Relaxed structures: Si0.875Sn0.125/Si on Si0.375Ge0.625(001)

Each layer is strained to the substrate's lattice, and an alloy is one quasirandom cell.

A superlattice of the two layers (Si91Sn5), relaxed in r2SCAN:
96
Lattice="7.8743 0 0 0 7.8743 0 0 0 32.6732" pbc="T T T"
Si 3.958 3.934 0.73
Si 7.859 3.967 0.691
Si 7.87 7.834 0.713
Si 3.948 7.868 0.751
Si 1.953 3.962 2.003
Si 5.928 3.949 2.086
Si 1.954 7.837 2.058
Si 5.928 7.849 2.09
Si 1.853 1.991 3.276
Si 6.028 1.962 3.388
Si 1.98 5.866 3.421
Si 5.901 5.898 3.478
Si 0.062 1.986 4.775
Sn 3.886 1.983 4.782
Si 0.031 5.878 4.771
Si 3.912 5.868 4.836
Si 0.144 7.856 6.059
Si 0.036 3.948 6.166
Si 3.785 7.763 6.209
Si 3.92 4.02 6.315
Sn 5.945 0.066 7.517
Si 5.956 3.887 7.526
Si 1.933 3.973 7.63
Si 1.917 7.83 7.621
Si 1.856 1.968 8.91
Si 6.035 2.098 9.007
Si 1.939 5.901 9.056
Sn 5.908 5.804 9.173
Si 0.036 2.002 10.424
Sn 3.919 1.995 10.428
Si 0.14 5.897 10.545
Si 3.78 5.892 10.563
Si 0.027 0.01 11.8
Si 0.057 3.947 11.843
Si 3.908 7.793 11.934
Si 3.882 4.029 11.978
Si 1.925 -0.001 13.236
Si 5.946 3.981 13.185
Si 5.946 7.84 13.178
Si 1.925 3.948 13.291
Si 1.85 1.961 14.546
Si 6.019 1.971 14.457
Si 1.935 5.922 14.625
Si 5.937 5.912 14.595
Si 7.85 1.967 15.945
Si 3.942 5.915 15.94
Sn 3.957 1.967 15.956
Si 7.865 5.915 15.981
Si 7.86 0.005 17.315
Si 7.864 3.939 17.305
Si 3.942 4.064 17.394
Si 3.946 7.754 17.404
Si 1.948 3.96 18.676
Si 5.922 3.964 18.691
Si 1.948 7.856 18.679
Si 5.922 7.851 18.7
Si 1.971 1.971 19.997
Si 5.9 1.972 20.006
Si 1.937 5.907 20.039
Si 5.935 5.906 20.055
Si 0 1.97 21.344
Si 3.934 1.97 21.348
Si 0.002 5.906 21.403
Si 3.933 5.906 21.351
Si 0.001 0.012 22.706
Si 3.935 0.001 22.69
Si 0.001 3.926 22.707
Si 3.935 3.937 22.691
Si 1.971 0.004 24.036
Si 5.902 0.004 24.035
Si 1.971 3.932 24.036
Si 5.902 3.932 24.035
Si 1.972 1.968 25.374
Si 5.903 1.968 25.375
Si 1.969 5.904 25.369
Si 5.906 5.905 25.37
Si 0.002 1.968 26.71
Si 3.936 1.968 26.709
Si 0.002 5.903 26.71
Si 3.936 5.903 26.709
Si 3.935 0.002 28.042
Si 3.936 3.931 28.046
Si 0.004 7.873 28.047
Si 0.003 3.934 28.051
Si 1.973 0 29.388
Si 5.902 0.002 29.373
Si 1.974 3.931 29.391
Si 5.903 3.929 29.382
Si 1.97 1.964 30.738
Si 5.908 1.96 30.724
Si 1.981 5.904 30.72
Si 5.896 5.908 30.699
Si 7.864 5.906 32.014
Si 3.947 1.96 32.073
Si 7.869 1.959 32.075
Si 3.95 5.906 32.068
